Relaxed structures: Fm-3m LiCl(100) on F-43m TbNiSb(110)

9 cells of LiCl(100) on 4 of TbNiSb(110), with [01-2] along [1-1-1]; the film is strained by +1.5% and −4.3% in the plane and +1.1% along its normal. The learned potential PET-MAD placed the film on the substrate, for up to three pairs of terminations. DFT then relaxed up to 6 Å on each side of the interface, with the rest of the substrate held and the rest of the film rigid, and the same atoms of each slab alone.

The interface (72 Cl, 72 Li, 40 Ni, 40 Sb and 40 Tb atoms), relaxed in r2SCAN+rVV10:
264
Lattice="8.932 6.3159 0 -8.932 6.3159 0 0 0 56" pbc="T T F"
Sb -6.699 6.381 7.325
Sb -2.233 6.381 7.325
Sb 2.233 6.381 7.325
Sb 6.699 6.381 7.325
Tb -2.236 3.202 7.386
Tb 2.23 3.202 7.386
Tb -2.236 9.518 7.386
Tb 2.23 9.518 7.386
Ni -0.004 1.513 7.576
Ni -4.47 7.829 7.576
Ni -0.004 7.829 7.576
Ni 4.463 7.829 7.576
Sb -4.468 3.17 9.61
Sb -0.002 3.17 9.61
Sb 4.464 3.17 9.61
Ni -2.233 4.714 9.627
Ni 2.233 4.714 9.627
Tb -4.465 6.309 9.633
Tb 0 6.309 9.633
Tb 4.467 6.309 9.633
Sb -0.002 9.486 9.61
Ni -2.233 11.03 9.627
Ni 2.233 11.03 9.627
Tb 0 12.625 9.633
Ni 0 1.579 11.859
Tb -2.233 3.158 11.859
Tb 2.233 3.158 11.859
Sb -6.699 6.316 11.859
Sb -2.233 6.316 11.859
Sb 2.233 6.316 11.859
Sb 6.699 6.316 11.859
Ni -4.466 7.895 11.859
Ni 0 7.895 11.859
Ni 4.466 7.895 11.859
Tb -2.233 9.474 11.859
Tb 2.233 9.474 11.859
Tb 0 0 14.092
Sb -4.466 3.158 14.092
Sb 0 3.158 14.092
Sb 4.466 3.158 14.092
Ni -6.699 4.737 14.092
Ni -2.233 4.737 14.092
Ni 2.233 4.737 14.092
Ni 6.699 4.737 14.092
Tb -4.466 6.316 14.092
Tb 0 6.316 14.092
Tb 4.466 6.316 14.092
Sb 0 9.474 14.092
Ni 0 1.579 16.325
Tb -2.233 3.158 16.325
Tb 2.233 3.158 16.325
Sb -6.699 6.316 16.325
Sb -2.233 6.316 16.325
Sb 2.233 6.316 16.325
Sb 6.699 6.316 16.325
Ni -4.466 7.895 16.325
Ni 0 7.895 16.325
Ni 4.466 7.895 16.325
Tb -2.233 9.474 16.325
Tb 2.233 9.474 16.325
Tb 0 0 18.558
Sb -4.466 3.158 18.558
Sb 0 3.158 18.558
Sb 4.466 3.158 18.558
Ni -6.699 4.737 18.558
Ni -2.233 4.737 18.558
Ni 2.233 4.737 18.558
Ni 6.699 4.737 18.558
Tb -4.466 6.316 18.558
Tb 0 6.316 18.558
Tb 4.466 6.316 18.558
Sb 0 9.474 18.558
Ni 0 1.579 20.791
Tb -2.233 3.158 20.791
Tb 2.233 3.158 20.791
Sb -6.699 6.316 20.791
Sb -2.233 6.316 20.791
Sb 2.233 6.316 20.791
Sb 6.699 6.316 20.791
Ni -4.466 7.895 20.791
Ni 0 7.895 20.791
Ni 4.466 7.895 20.791
Tb -2.233 9.474 20.791
Tb 2.233 9.474 20.791
Sb -0.003 3.148 22.999
Ni -6.701 4.742 23.018
Ni -2.24 4.749 22.998
Ni 2.229 4.747 22.998
Ni 6.7 4.744 23.007
Tb -4.474 6.304 23.033
Tb -0.007 6.308 23.028
Tb 4.465 6.303 23.021
Sb -4.463 9.462 23.007
Sb 0 9.465 23.011
Sb 4.452 9.463 23.009
Tb 0.005 12.618 23.031
Tb 2.229 3.145 25.199
Tb -2.241 3.152 25.203
Ni 4.457 7.853 25.233
Tb -2.231 9.479 25.233
Ni -0.003 1.516 25.251
Sb -6.69 6.325 25.318
Sb 6.692 6.343 25.273
Sb -2.248 6.351 25.282
Sb 2.225 6.357 25.262
Ni -4.468 7.823 25.279
Ni -0.009 7.849 25.255
Tb 2.212 9.486 25.257
Ni -2.259 4.697 27.24
Ni 2.212 4.717 27.227
Ni -2.239 11.029 27.276
Sb -4.458 3.165 27.429
Sb -0.008 3.208 27.392
Sb 4.43 3.227 27.419
Ni 2.224 11.019 27.354
Tb -0.008 0.036 27.538
Tb -0.021 6.3 27.511
Tb 4.446 6.323 27.512
Sb -0.042 9.491 27.523
Tb -4.453 6.336 27.613
Cl -5.815 5.245 29.991
Li -0.075 3.083 30.193
Li 4.896 3.592 30.214
Li 3.979 8.827 30.168
Cl -0.424 5.744 30.315
Cl 4.418 6.29 30.327
Li 0.855 10.644 30.344
Cl 0.237 0.595 30.36
Cl -3.428 7.461 30.427
Li -0.977 8.232 30.396
Cl -2.53 2.818 30.776
Cl 2.382 3.464 30.76
Li -2.776 5.179 30.769
Li 2.001 5.923 30.843
Li -6.206 7.441 30.775
Cl 1.615 8.397 30.766
Cl -1.673 10.504 30.764
Li 6.8 6.638 30.877
Li -2.546 2.782 33.218
Li 2.41 3.461 33.205
Cl -3.055 5.251 33.216
Cl -6.021 7.28 33.195
Li -3.51 7.711 33.22
Cl -1.041 8 33.223
Li 1.453 8.429 33.193
Li -1.58 10.44 33.204
Cl 0.93 10.872 33.216
Li 0.401 0.666 33.325
Cl -0.067 3.124 33.265
Cl 4.874 3.81 33.261
Cl 1.934 5.931 33.265
Cl 6.858 6.626 33.279
Cl 3.927 8.75 33.284
Li -5.558 4.83 33.373
Li -0.539 5.575 33.36
Li 4.393 6.275 33.368
Cl 0.423 0.66 35.833
Cl -2.555 2.766 35.833
Li -0.074 3.116 35.833
Cl 2.408 3.467 35.833
Li 4.889 3.818 35.833
Cl -5.532 4.871 35.833
Li -3.051 5.222 35.833
Cl -0.57 5.573 35.833
Li 1.911 5.923 35.833
Cl 4.392 6.274 35.833
Li 6.873 6.625 35.833
Li -6.028 7.327 35.833
Cl -3.547 7.678 35.833
Li -1.066 8.029 35.833
Cl 1.415 8.38 35.833
Li 3.896 8.731 35.833
Cl -1.562 10.485 35.833
Li 0.919 10.836 35.833
Li 0.423 0.66 38.402
Li -2.555 2.766 38.402
Cl -0.074 3.116 38.402
Li 2.408 3.467 38.402
Cl 4.889 3.818 38.402
Li -5.532 4.871 38.402
Cl -3.051 5.222 38.402
Li -0.57 5.573 38.402
Cl 1.911 5.923 38.402
Li 4.392 6.274 38.402
Cl 6.873 6.625 38.402
Cl -6.028 7.327 38.402
Li -3.547 7.678 38.402
Cl -1.066 8.029 38.402
Li 1.415 8.38 38.402
Cl 3.896 8.731 38.402
Li -1.562 10.485 38.402
Cl 0.919 10.836 38.402
Cl 0.423 0.66 40.971
Cl -2.555 2.766 40.971
Li -0.074 3.116 40.971
Cl 2.408 3.467 40.971
Li 4.889 3.818 40.971
Cl -5.532 4.871 40.971
Li -3.051 5.222 40.971
Cl -0.57 5.573 40.971
Li 1.911 5.923 40.971
Cl 4.392 6.274 40.971
Li 6.873 6.625 40.971
Li -6.028 7.327 40.971
Cl -3.547 7.678 40.971
Li -1.066 8.029 40.971
Cl 1.415 8.38 40.971
Li 3.896 8.731 40.971
Cl -1.562 10.485 40.971
Li 0.919 10.836 40.971
Li 0.423 0.66 43.54
Li -2.555 2.766 43.54
Cl -0.074 3.116 43.54
Li 2.408 3.467 43.54
Cl 4.889 3.818 43.54
Li -5.532 4.871 43.54
Cl -3.051 5.222 43.54
Li -0.57 5.573 43.54
Cl 1.911 5.923 43.54
Li 4.392 6.274 43.54
Cl 6.873 6.625 43.54
Cl -6.028 7.327 43.54
Li -3.547 7.678 43.54
Cl -1.066 8.029 43.54
Li 1.415 8.38 43.54
Cl 3.896 8.731 43.54
Li -1.562 10.485 43.54
Cl 0.919 10.836 43.54
Cl 0.423 0.66 46.08
Cl -2.554 2.765 46.08
Li -0.066 3.122 46.148
Cl 2.408 3.467 46.08
Li 4.897 3.824 46.148
Cl -5.532 4.87 46.08
Li -3.043 5.227 46.148
Cl -0.569 5.572 46.08
Li 1.919 5.929 46.148
Cl 4.393 6.274 46.08
Li 6.882 6.631 46.148
Li -6.02 7.332 46.148
Cl -3.547 7.677 46.08
Li -1.058 8.034 46.148
Cl 1.416 8.379 46.08
Li 3.904 8.736 46.148
Cl -1.562 10.485 46.08
Li 0.927 10.841 46.148
Li 0.425 0.664 48.525
Li -2.553 2.769 48.525
Li 2.409 3.471 48.525
Li -5.53 4.874 48.525
Li -0.568 5.576 48.525
Li 4.394 6.278 48.525
Li -3.545 7.681 48.525
Li 1.417 8.383 48.525
Li -1.56 10.488 48.525
Cl -0.071 3.116 48.704
Cl 4.891 3.818 48.704
Cl -3.049 5.222 48.704
Cl 1.914 5.924 48.704
Cl 6.876 6.625 48.704
Cl -6.026 7.327 48.704
Cl -1.064 8.029 48.704
Cl 3.898 8.731 48.704
Cl 0.921 10.836 48.704

The strained slab of Fm-3m LiCl(100) alone (72 Cl and 72 Li atoms), relaxed in r2SCAN+rVV10:
144
Lattice="8.932 6.3159 0 -8.932 6.3159 0 0 0 32" pbc="T T F"
Cl 0.412 0.64 6.981
Cl -2.571 2.743 6.984
Cl 2.387 3.449 6.98
Cl -5.544 4.852 6.983
Cl -0.591 5.557 6.982
Cl 4.37 6.26 6.987
Cl -3.566 7.664 6.984
Cl 1.391 8.364 6.982
Cl -1.59 10.475 6.982
Li -0.092 3.1 7.171
Li 4.867 3.81 7.173
Li -3.069 5.206 7.171
Li 1.892 5.911 7.17
Li 6.856 6.607 7.17
Li -6.047 7.311 7.166
Li -1.092 8.02 7.168
Li 3.875 8.715 7.176
Li 0.91 10.826 7.168
Li 0.405 0.644 9.526
Li -2.573 2.746 9.522
Li 2.387 3.46 9.526
Li -5.549 4.856 9.53
Li -0.589 5.558 9.52
Li 4.376 6.258 9.532
Li -3.572 7.659 9.522
Li 1.395 8.364 9.522
Li -1.583 10.465 9.53
Cl -0.093 3.096 9.607
Cl 4.869 3.802 9.607
Cl -3.069 5.205 9.607
Cl 1.889 5.902 9.606
Cl 6.854 6.61 9.608
Cl -6.048 7.311 9.606
Cl -1.088 8.012 9.604
Cl 3.876 8.713 9.608
Cl 0.897 10.819 9.605
Cl 0.401 0.643 12.149
Cl -2.576 2.748 12.149
Li -0.095 3.099 12.149
Cl 2.386 3.45 12.149
Li 4.867 3.801 12.149
Cl -5.553 4.854 12.149
Li -3.072 5.205 12.149
Cl -0.591 5.556 12.149
Li 1.89 5.906 12.149
Cl 4.371 6.257 12.149
Li 6.852 6.608 12.149
Li -6.05 7.31 12.149
Cl -3.568 7.661 12.149
Li -1.087 8.012 12.149
Cl 1.394 8.363 12.149
Li 3.875 8.713 12.149
Cl -1.584 10.468 12.149
Li 0.898 10.819 12.149
Li 0.401 0.643 14.718
Li -2.576 2.748 14.718
Cl -0.095 3.099 14.718
Li 2.386 3.45 14.718
Cl 4.867 3.801 14.718
Li -5.553 4.854 14.718
Cl -3.072 5.205 14.718
Li -0.591 5.556 14.718
Cl 1.89 5.906 14.718
Li 4.371 6.257 14.718
Cl 6.852 6.608 14.718
Cl -6.05 7.31 14.718
Li -3.568 7.661 14.718
Cl -1.087 8.012 14.718
Li 1.394 8.363 14.718
Cl 3.875 8.713 14.718
Li -1.584 10.468 14.718
Cl 0.898 10.819 14.718
Cl 0.401 0.643 17.287
Cl -2.576 2.748 17.287
Li -0.095 3.099 17.287
Cl 2.386 3.45 17.287
Li 4.867 3.801 17.287
Cl -5.553 4.854 17.287
Li -3.072 5.205 17.287
Cl -0.591 5.556 17.287
Li 1.89 5.906 17.287
Cl 4.371 6.257 17.287
Li 6.852 6.608 17.287
Li -6.05 7.31 17.287
Cl -3.568 7.661 17.287
Li -1.087 8.012 17.287
Cl 1.394 8.363 17.287
Li 3.875 8.713 17.287
Cl -1.584 10.468 17.287
Li 0.898 10.819 17.287
Li 0.401 0.643 19.856
Li -2.576 2.748 19.856
Cl -0.095 3.099 19.856
Li 2.386 3.45 19.856
Cl 4.867 3.801 19.856
Li -5.553 4.854 19.856
Cl -3.072 5.205 19.856
Li -0.591 5.556 19.856
Cl 1.89 5.906 19.856
Li 4.371 6.257 19.856
Cl 6.852 6.608 19.856
Cl -6.05 7.31 19.856
Li -3.568 7.661 19.856
Cl -1.087 8.012 19.856
Li 1.394 8.363 19.856
Cl 3.875 8.713 19.856
Li -1.584 10.468 19.856
Cl 0.898 10.819 19.856
Cl 0.402 0.643 22.396
Cl -2.575 2.748 22.396
Cl 2.387 3.45 22.396
Cl -5.553 4.853 22.396
Cl -0.591 5.555 22.396
Cl 4.372 6.257 22.396
Cl -3.568 7.66 22.396
Cl 1.394 8.362 22.396
Cl -1.583 10.467 22.396
Li -0.087 3.105 22.464
Li 4.875 3.806 22.464
Li -3.064 5.21 22.464
Li 1.898 5.912 22.464
Li 6.86 6.613 22.464
Li -6.042 7.315 22.464
Li -1.079 8.017 22.464
Li 3.883 8.719 22.464
Li 0.906 10.824 22.464
Li 0.403 0.646 24.841
Li -2.574 2.752 24.841
Li 2.388 3.454 24.841
Li -5.551 4.857 24.841
Li -0.589 5.559 24.841
Li 4.373 6.261 24.841
Li -3.567 7.664 24.841
Li 1.396 8.366 24.841
Li -1.582 10.471 24.841
Cl -0.093 3.099 25.02
Cl 4.87 3.801 25.02
Cl -3.07 5.205 25.02
Cl 1.892 5.906 25.02
Cl 6.854 6.608 25.02
Cl -6.047 7.31 25.02
Cl -1.085 8.012 25.02
Cl 3.877 8.713 25.02
Cl 0.9 10.819 25.02
